Relaxed structures from a DFT study of N at the Σ3 (111)[1-10] symmetric tilt grain boundary in fcc Ir

They can include metastable forms and reference structures, such as a clean host or a free molecule. Learned potentials proposed many of the starting structures, and made any amorphous part.

A slab (Ir144N), relaxed in r2SCAN with the first 12 atoms held:
145
Lattice="8.1564 -4.7091 0 8.1564 4.7091 0 0 0 37.32" pbc="T T F"
Ir 6.118 -3.532 19.77
Ir 8.836 -3.532 19.77
Ir 2.04 -1.178 19.77
Ir 4.759 -1.178 19.77
Ir 7.477 -1.178 19.77
Ir 10.196 -1.178 19.77
Ir 12.915 -1.178 19.77
Ir 3.399 1.177 19.77
Ir 6.118 1.177 19.77
Ir 8.837 1.177 19.77
Ir 11.556 1.177 19.77
Ir 7.477 3.531 19.77
N 10.194 -2.745 5.376
Ir 8.783 -3.564 6.43
Ir 10.197 -1.114 6.429
Ir 3.453 1.147 6.431
Ir 6.117 -3.53 6.499
Ir 4.759 -1.177 6.5
Ir 7.428 -1.149 6.512
Ir 12.966 -1.148 6.511
Ir 6.119 1.177 6.5
Ir 8.835 1.177 6.499
Ir 11.558 1.177 6.5
Ir 7.479 3.53 6.5
Ir 10.197 3.473 6.511
Ir 4.759 -2.747 8.673
Ir 7.492 -2.74 8.665
Ir 10.196 -2.747 8.731
Ir 0.691 -0.382 8.666
Ir 3.386 -0.382 8.665
Ir 6.109 -0.387 8.692
Ir 8.839 -0.408 8.665
Ir 11.552 -0.407 8.666
Ir 14.281 -0.387 8.689
Ir 4.743 1.969 8.665
Ir 7.478 1.962 8.673
Ir 10.195 1.954 8.689
Ir 7.477 -4.317 10.879
Ir 3.403 -1.964 10.88
Ir 6.115 -1.963 10.88
Ir 8.83 -1.958 10.887
Ir 11.563 -1.958 10.886
Ir 2.04 0.384 10.886
Ir 4.76 0.392 10.879
Ir 7.477 0.396 10.88
Ir 10.197 0.393 10.879
Ir 12.916 0.397 10.881
Ir 6.122 2.745 10.88
Ir 8.834 2.744 10.881
Ir 8.839 -3.531 13.111
Ir 2.04 -1.175 13.109
Ir 4.76 -1.177 13.109
Ir 7.481 -1.179 13.11
Ir 10.197 -1.18 13.111
Ir 12.913 -1.179 13.109
Ir 3.398 1.178 13.111
Ir 6.119 1.176 13.108
Ir 8.839 1.178 13.108
Ir 11.556 1.177 13.108
Ir 14.275 1.176 13.108
Ir 7.478 3.532 13.108
Ir 4.758 -2.747 15.33
Ir 7.475 -2.747 15.33
Ir 10.196 -2.747 15.34
Ir 3.4 -0.393 15.33
Ir 6.117 -0.392 15.335
Ir 8.836 -0.391 15.33
Ir 11.555 -0.391 15.331
Ir 14.274 -0.392 15.335
Ir 4.759 1.962 15.33
Ir 7.477 1.962 15.33
Ir 10.195 1.962 15.335
Ir 8.835 4.316 15.331
Ir 7.478 -4.316 17.542
Ir 3.399 -1.962 17.541
Ir 6.117 -1.962 17.541
Ir 8.836 -1.962 17.543
Ir 11.555 -1.962 17.542
Ir 2.039 0.392 17.542
Ir 4.756 0.394 17.542
Ir 7.477 0.393 17.541
Ir 10.196 0.391 17.542
Ir 12.914 0.393 17.541
Ir 6.118 2.747 17.541
Ir 8.836 2.747 17.541
Ir 7.474 -4.316 22.001
Ir 3.396 -1.961 22.001
Ir 6.115 -1.961 22.001
Ir 8.834 -1.961 22.001
Ir 11.553 -1.961 22.001
Ir 2.037 0.394 22
Ir 4.756 0.394 22.001
Ir 7.474 0.394 22.001
Ir 10.193 0.394 22.001
Ir 12.912 0.394 22.001
Ir 6.115 2.748 22.001
Ir 8.834 2.748 22.001
Ir 4.755 -2.746 24.21
Ir 7.474 -2.746 24.21
Ir 10.193 -2.746 24.21
Ir 0.677 -0.391 24.21
Ir 3.396 -0.391 24.21
Ir 6.115 -0.391 24.21
Ir 8.834 -0.391 24.21
Ir 11.552 -0.391 24.21
Ir 14.271 -0.391 24.21
Ir 4.755 1.963 24.21
Ir 7.474 1.963 24.21
Ir 10.193 1.964 24.21
Ir 6.116 -3.531 26.441
Ir 8.835 -3.531 26.441
Ir 2.038 -1.177 26.441
Ir 4.757 -1.177 26.441
Ir 7.476 -1.177 26.441
Ir 10.194 -1.177 26.441
Ir 12.913 -1.177 26.441
Ir 3.397 1.178 26.441
Ir 6.116 1.178 26.441
Ir 8.835 1.178 26.441
Ir 11.554 1.178 26.441
Ir 7.475 3.532 26.441
Ir 7.474 -4.315 28.648
Ir 3.396 -1.961 28.648
Ir 6.115 -1.961 28.648
Ir 8.834 -1.961 28.648
Ir 11.552 -1.961 28.648
Ir 2.036 0.394 28.648
Ir 4.755 0.394 28.648
Ir 7.474 0.394 28.648
Ir 10.193 0.394 28.648
Ir 12.912 0.394 28.648
Ir 6.115 2.748 28.648
Ir 8.834 2.748 28.648
Ir 4.755 -2.746 30.818
Ir 7.474 -2.746 30.818
Ir 10.193 -2.746 30.818
Ir 0.677 -0.391 30.818
Ir 3.396 -0.391 30.818
Ir 6.115 -0.391 30.818
Ir 8.834 -0.391 30.818
Ir 11.552 -0.391 30.818
Ir 14.271 -0.391 30.818
Ir 4.755 1.964 30.818
Ir 7.474 1.963 30.818
Ir 10.193 1.964 30.818

A slab (Ir144N), relaxed in r2SCAN with the first 12 atoms held:
145
Lattice="8.1564 -4.7091 0 8.1564 4.7091 0 0 0 37.32" pbc="T T F"
Ir 6.118 -3.532 19.77
Ir 8.836 -3.532 19.77
Ir 2.04 -1.178 19.77
Ir 4.759 -1.178 19.77
Ir 7.477 -1.178 19.77
Ir 10.196 -1.178 19.77
Ir 12.915 -1.178 19.77
Ir 3.399 1.177 19.77
Ir 6.118 1.177 19.77
Ir 8.837 1.177 19.77
Ir 11.556 1.177 19.77
Ir 7.477 3.531 19.77
Ir 6.116 -3.532 6.505
Ir 8.835 -3.531 6.505
Ir 2.038 -1.177 6.505
Ir 4.757 -1.177 6.505
Ir 7.476 -1.177 6.505
Ir 10.194 -1.177 6.505
Ir 12.913 -1.177 6.505
Ir 3.397 1.178 6.505
Ir 6.116 1.178 6.505
Ir 8.835 1.177 6.505
Ir 11.554 1.178 6.505
Ir 7.476 3.532 6.505
Ir 4.757 -2.747 8.675
Ir 7.475 -2.747 8.675
Ir 10.194 -2.747 8.675
Ir 0.679 -0.392 8.675
Ir 3.397 -0.392 8.675
Ir 6.116 -0.392 8.675
Ir 8.835 -0.392 8.675
Ir 11.554 -0.392 8.675
Ir 14.272 -0.392 8.675
Ir 4.757 1.962 8.675
Ir 7.476 1.963 8.675
Ir 10.194 1.962 8.675
Ir 7.476 -4.317 10.882
Ir 3.398 -1.962 10.882
Ir 6.117 -1.962 10.882
Ir 8.836 -1.962 10.882
Ir 11.554 -1.962 10.882
Ir 2.038 0.393 10.882
Ir 4.757 0.393 10.882
Ir 7.476 0.392 10.882
Ir 10.195 0.392 10.882
Ir 12.914 0.393 10.882
Ir 6.117 2.747 10.882
Ir 8.836 2.747 10.882
Ir 6.117 -3.532 13.11
Ir 8.836 -3.532 13.109
Ir 2.039 -1.178 13.11
Ir 4.758 -1.178 13.11
Ir 7.477 -1.178 13.11
Ir 10.196 -1.177 13.11
Ir 12.915 -1.178 13.11
Ir 3.399 1.177 13.11
Ir 6.118 1.177 13.11
Ir 8.836 1.177 13.11
Ir 11.555 1.177 13.11
Ir 7.477 3.531 13.11
Ir 4.757 -2.747 15.332
Ir 7.476 -2.747 15.332
Ir 10.195 -2.747 15.332
Ir 0.679 -0.392 15.332
Ir 3.397 -0.392 15.333
Ir 6.116 -0.392 15.332
Ir 8.835 -0.393 15.333
Ir 11.554 -0.392 15.333
Ir 14.273 -0.392 15.333
Ir 4.757 1.962 15.333
Ir 7.476 1.962 15.332
Ir 10.195 1.962 15.333
Ir 7.476 -4.317 17.542
Ir 3.398 -1.962 17.542
Ir 6.117 -1.962 17.542
Ir 8.836 -1.962 17.542
Ir 11.554 -1.962 17.542
Ir 2.038 0.393 17.542
Ir 4.757 0.393 17.542
Ir 7.476 0.392 17.542
Ir 10.195 0.392 17.542
Ir 12.914 0.393 17.542
Ir 6.117 2.747 17.542
Ir 8.836 2.747 17.542
Ir 3.397 -1.962 22
Ir 6.115 -1.961 22.001
Ir 8.835 -1.96 22.003
Ir 11.553 -1.961 22.001
Ir 2.039 0.392 22.003
Ir 4.757 0.393 22
Ir 7.475 0.394 22
Ir 10.194 0.394 21.999
Ir 12.912 0.393 22
Ir 15.63 0.392 22.003
Ir 6.115 2.748 22
Ir 8.835 2.748 22.001
Ir 4.761 -2.749 24.209
Ir 7.477 -2.747 24.21
Ir 10.194 -2.747 24.211
Ir 0.679 -0.391 24.211
Ir 3.399 -0.393 24.21
Ir 6.121 -0.394 24.209
Ir 8.836 -0.391 24.21
Ir 11.551 -0.394 24.209
Ir 14.272 -0.393 24.21
Ir 4.754 1.96 24.21
Ir 7.476 1.967 24.209
Ir 10.195 1.967 24.21
Ir 6.118 -3.53 26.447
Ir 8.837 -3.532 26.441
Ir 4.752 -1.174 26.426
Ir 7.475 -1.179 26.447
Ir 10.2 -1.18 26.448
Ir 12.923 -1.173 26.425
Ir 3.4 1.18 26.447
Ir 6.119 1.177 26.439
Ir 8.837 1.168 26.425
Ir 11.556 1.177 26.439
Ir 7.482 3.529 26.448
Ir 10.194 3.529 26.447
Ir 7.48 -4.315 28.641
Ir 6.125 -1.967 28.646
Ir 8.836 -1.965 28.641
Ir 11.549 -1.966 28.648
Ir 2.037 0.394 28.64
Ir 4.756 0.395 28.641
Ir 7.477 0.389 28.642
Ir 10.196 0.389 28.641
Ir 12.918 0.394 28.642
Ir 6.12 2.749 28.641
Ir 11.552 2.748 28.641
Ir 8.836 2.755 28.648
Ir 4.77 -2.749 30.812
Ir 3.456 -0.426 30.812
Ir 6.125 -0.401 30.812
Ir 11.548 -0.4 30.812
Ir 14.219 -0.425 30.812
Ir 8.837 -0.329 30.812
Ir 4.748 1.958 30.812
Ir 7.481 1.972 30.812
Ir 10.194 1.973 30.812
Ir 7.44 -2.726 30.93
Ir 10.236 -2.723 30.932
Ir 8.835 4.27 30.932
N 8.84 -3.534 32.023
